Relaxed surfaces of ScCu2P2 (P-3m1)

Miller indices refer to the conventional cell with roughly a = 3.8 Å, c = 6.2 Å. A slab's termination, or an adsorbate's site, needn't be the most stable one. Unless it was free, the lattice is the bulk crystal's, which may come from another functional.

A (01-11) slab (6 Cu, 6 P and 3 Sc atoms), relaxed in RPBE:
15
Lattice="3.8703 0 0 -1.9351 7.042 0 0 0 22.6046" pbc="T T F"
Cu 1.935 4.147 7.92
P 0 5.306 7.997
Sc 0.002 0.055 8.494
P 1.934 1.902 8.529
Cu -0.002 3.028 9.208
Cu 0 5.592 10.351
P 1.936 6.738 11.087
Sc 1.935 1.595 11.302
P 0 3.495 11.517
Cu 1.935 4.641 12.254
Cu 0.002 0.162 13.397
P 1.937 1.289 14.076
Sc -0.002 3.136 14.111
P 1.935 4.927 14.608
Cu 0.001 6.086 14.684

A (01-11) slab with H added as an adsorbate (12 Cu, 1 H, 12 P and 6 Sc atoms), relaxed in RPBE with the first 18 atoms held:
31
Lattice="1.9351 7.042 0 -7.7405 0 0 0 0 22.6046" pbc="T T F"
Cu -5.806 4.147 6.67
Cu -1.936 4.147 6.67
P -3.871 5.306 6.747
P 0 5.306 6.747
Sc -3.868 0.055 7.244
Sc 0.002 0.055 7.244
P -5.807 1.902 7.279
P -1.937 1.902 7.279
Cu -3.872 3.028 7.958
Cu -0.002 3.028 7.958
Cu -3.87 5.592 9.101
Cu 0 5.592 9.101
P -5.805 6.738 9.837
P -1.935 6.738 9.837
Sc -5.805 1.595 10.052
Sc -1.935 1.595 10.052
P -3.871 3.495 10.267
P 0 3.495 10.267
Cu -1.936 4.608 10.694
Cu -5.805 4.671 11.029
Cu -3.865 0.179 12.149
Cu -0.001 0.194 12.115
P -5.803 1.269 12.826
P -1.933 1.283 12.827
Sc -3.902 3.092 12.841
Sc 0.029 3.091 12.84
Cu -3.895 6.024 13.258
Cu 0.024 6.033 13.265
P -5.808 4.849 13.406
P -1.933 4.917 13.56
H -1.937 5.004 14.999

A (01-11) slab with CH3 added as an adsorbate (1 C, 12 Cu, 3 H, 12 P and 6 Sc atoms), relaxed in RPBE with the first 18 atoms held:
34
Lattice="1.9351 7.042 0 -7.7405 0 0 0 0 22.6046" pbc="T T F"
Cu -5.806 4.147 6.67
Cu -1.936 4.147 6.67
P -3.871 5.306 6.747
P 0 5.306 6.747
Sc -3.868 0.055 7.244
Sc 0.002 0.055 7.244
P -5.807 1.902 7.279
P -1.937 1.902 7.279
Cu -3.872 3.028 7.958
Cu -0.002 3.028 7.958
Cu -3.87 5.592 9.101
Cu 0 5.592 9.101
P -5.805 6.738 9.837
P -1.935 6.738 9.837
Sc -5.805 1.595 10.052
Sc -1.935 1.595 10.052
P -3.871 3.495 10.267
P 0 3.495 10.267
Cu -5.815 4.648 11.002
Cu -1.931 4.636 11.028
Cu -3.864 0.242 12.136
Cu -0.003 0.194 12.16
Sc 0.059 3.12 12.835
Sc -3.934 3.169 12.825
P -5.802 1.282 12.866
Cu -0.036 5.925 13.042
P -1.937 1.215 13.115
P -1.958 4.826 13.406
P -5.795 4.921 13.38
Cu -3.846 6.071 13.402
C -1.942 1.227 15.029
H -1.097 0.632 15.399
H -2.878 0.783 15.392
H -1.859 2.256 15.407

A (01-11) slab (12 Cu, 12 P and 6 Sc atoms), relaxed in RPBE with the first 18 atoms held:
30
Lattice="1.9351 7.042 0 -7.7405 0 0 0 0 22.6046" pbc="T T F"
Cu -5.806 4.147 6.67
Cu -1.936 4.147 6.67
P -3.871 5.306 6.747
P 0 5.306 6.747
Sc -3.868 0.055 7.244
Sc 0.002 0.055 7.244
P -5.807 1.902 7.279
P -1.937 1.902 7.279
Cu -3.872 3.028 7.958
Cu -0.002 3.028 7.958
Cu -3.87 5.592 9.101
Cu 0 5.592 9.101
P -5.805 6.738 9.837
P -1.935 6.738 9.837
Sc -5.805 1.595 10.052
Sc -1.935 1.595 10.052
P -3.871 3.495 10.267
P 0 3.495 10.267
Cu -5.807 4.642 11.007
Cu -1.937 4.643 11.009
Cu -3.871 0.167 12.146
Cu 0.002 0.164 12.146
P -5.805 1.29 12.823
P -1.934 1.29 12.82
Sc -3.87 3.136 12.861
Sc -0.001 3.135 12.862
P -5.805 4.921 13.359
P -1.936 4.92 13.362
Cu -3.869 6.087 13.433
Cu -0.001 6.083 13.418
